Relaxed point defects in NiSi (Pmmn)

Each is one defect in a periodic cell, named by the atoms that it adds and removes. Nearby atoms may have rearranged, and its site needn't be the most stable one. Unless it was free, the lattice is the bulk crystal's, which may come from another functional.

B in place of one Ni atom (BNi31Si32), relaxed in r2SCAN:
64
Lattice="0 0 -9.3382 5.926 -6.5439 4.6691 -5.926 -6.5439 -4.6691" pbc="T T T"
B -5.179 -5.722 -12.625
Si -2.229 -8.985 -10.97
Si -2.183 -5.724 -10.957
Si -2.228 -2.462 -10.97
Si -5.175 -5.721 -10.713
Ni -3.652 -7.366 -10.052
Ni -3.65 -4.08 -10.051
Ni -2.176 -9.039 -8.619
Ni 0.744 -9.028 -8.625
Ni -2.182 -5.724 -8.607
Ni 0.744 -5.724 -8.62
Ni -2.176 -2.409 -8.619
Ni 0.743 -2.419 -8.626
Ni -5.18 -5.723 -8.543
Si -0.662 -10.759 -7.764
Si -0.715 -7.387 -7.752
Si -0.714 -4.06 -7.752
Si -3.658 -7.368 -7.741
Si -3.658 -4.08 -7.74
Si 0.744 -9.051 -6.294
Si -2.207 -9.008 -6.301
Si -2.198 -5.724 -6.276
Si 0.744 -5.724 -6.29
Si 3.686 -5.724 -6.278
Si -2.206 -2.44 -6.301
Si 0.744 -2.397 -6.295
Si -5.181 -5.725 -6.238
Ni -0.784 -10.627 -5.384
Ni -3.655 -7.36 -5.439
Ni -0.704 -7.389 -5.422
Ni 2.192 -7.389 -5.423
Ni -3.656 -4.089 -5.438
Ni -0.703 -4.059 -5.422
Ni 2.192 -4.058 -5.423
Ni -2.26 -8.954 -3.95
Ni -2.131 -5.724 -3.959
Ni 3.617 -5.724 -3.962
Ni 0.744 -9.027 -3.943
Ni 0.745 -5.724 -3.95
Ni 0.744 -2.42 -3.943
Si -0.778 -10.625 -3.072
Si -0.721 -7.381 -3.077
Si 2.21 -7.381 -3.077
Si -3.776 -7.236 -3.094
Si 5.266 -7.232 -3.096
Si -3.774 -4.211 -3.093
Si -0.72 -4.067 -3.077
Si 2.209 -4.066 -3.078
Si 0.744 -9.047 -1.603
Si 0.745 -5.724 -1.613
Si 3.673 -5.724 -1.62
Si 0.744 -2.4 -1.603
Ni -0.782 -10.634 -0.77
Ni -0.731 -7.373 -0.747
Ni 2.219 -7.373 -0.747
Ni 5.143 -7.363 -0.717
Ni -0.731 -4.075 -0.747
Ni 2.219 -4.074 -0.747
Ni 3.666 -9.038 0.718
Ni 3.671 -5.723 0.73
Si 2.203 -7.387 1.586
Si 5.148 -7.366 1.596
Si 2.202 -4.06 1.586
Ni 5.143 -7.358 3.898

B in place of one Si atom (BNi32Si31), relaxed in r2SCAN:
64
Lattice="0 0 -9.3382 5.926 -6.5439 4.6691 -5.926 -6.5439 -4.6691" pbc="T T T"
Ni -5.185 -5.726 -13.25
Si -2.25 -8.966 -10.936
B -5.185 -5.726 -10.9
Si -2.242 -5.726 -10.943
Si -2.25 -2.486 -10.936
Ni -3.785 -7.291 -10.095
Ni -2.22 -8.992 -8.607
Ni 0.741 -9.004 -8.606
Ni -5.185 -5.726 -8.631
Ni -2.224 -5.726 -8.61
Ni 0.741 -5.726 -8.604
Ni -2.22 -2.46 -8.607
Ni 0.741 -2.448 -8.606
Si -0.699 -10.675 -7.715
Si -3.708 -7.356 -7.742
Si -0.743 -7.366 -7.734
Si -3.708 -4.096 -7.742
Si -0.743 -4.086 -7.734
Si -0.699 -0.777 -7.715
Si -2.195 -9.03 -6.267
Si 0.741 -8.999 -6.273
Si -5.185 -5.726 -6.272
Si -2.226 -5.726 -6.275
Si 0.741 -5.726 -6.273
Si 3.708 -5.726 -6.275
Si 0.741 -2.453 -6.273
Ni -0.659 -10.705 -5.426
Ni 2.141 -10.705 -5.426
Ni -3.698 -7.366 -5.401
Ni -0.746 -7.363 -5.4
Ni 2.228 -7.363 -5.4
Ni -3.698 -4.086 -5.401
Ni -0.746 -4.089 -5.4
Ni 2.228 -4.089 -5.4
Ni -0.659 -0.747 -5.426
Ni -2.224 -9.004 -3.938
Ni 0.741 -9.002 -3.938
Ni -2.233 -5.726 -3.937
Ni 0.741 -5.726 -3.937
Ni 3.714 -5.726 -3.937
Ni 0.741 -2.45 -3.938
Si -0.737 -10.639 -3.073
Si -0.751 -7.364 -3.065
Si 2.233 -7.364 -3.065
Si -0.751 -4.087 -3.065
Si 2.233 -4.087 -3.065
Si -3.746 -7.321 -3.046
Si 0.741 -9.005 -1.606
Si 3.731 -8.966 -1.598
Si 0.741 -5.726 -1.61
Si 3.724 -5.726 -1.605
Si 0.741 -2.446 -1.606
Ni -0.746 -10.63 -0.732
Ni -0.732 -7.362 -0.733
Ni 2.214 -7.362 -0.733
Ni -0.732 -4.09 -0.733
Ni 2.214 -4.09 -0.733
Ni 3.702 -8.992 0.731
Ni 3.706 -5.726 0.728
Si 2.18 -10.675 1.623
Si 2.224 -7.366 1.604
Si 5.189 -7.356 1.597
Si 2.224 -4.086 1.604
Ni 5.18 -7.366 3.937
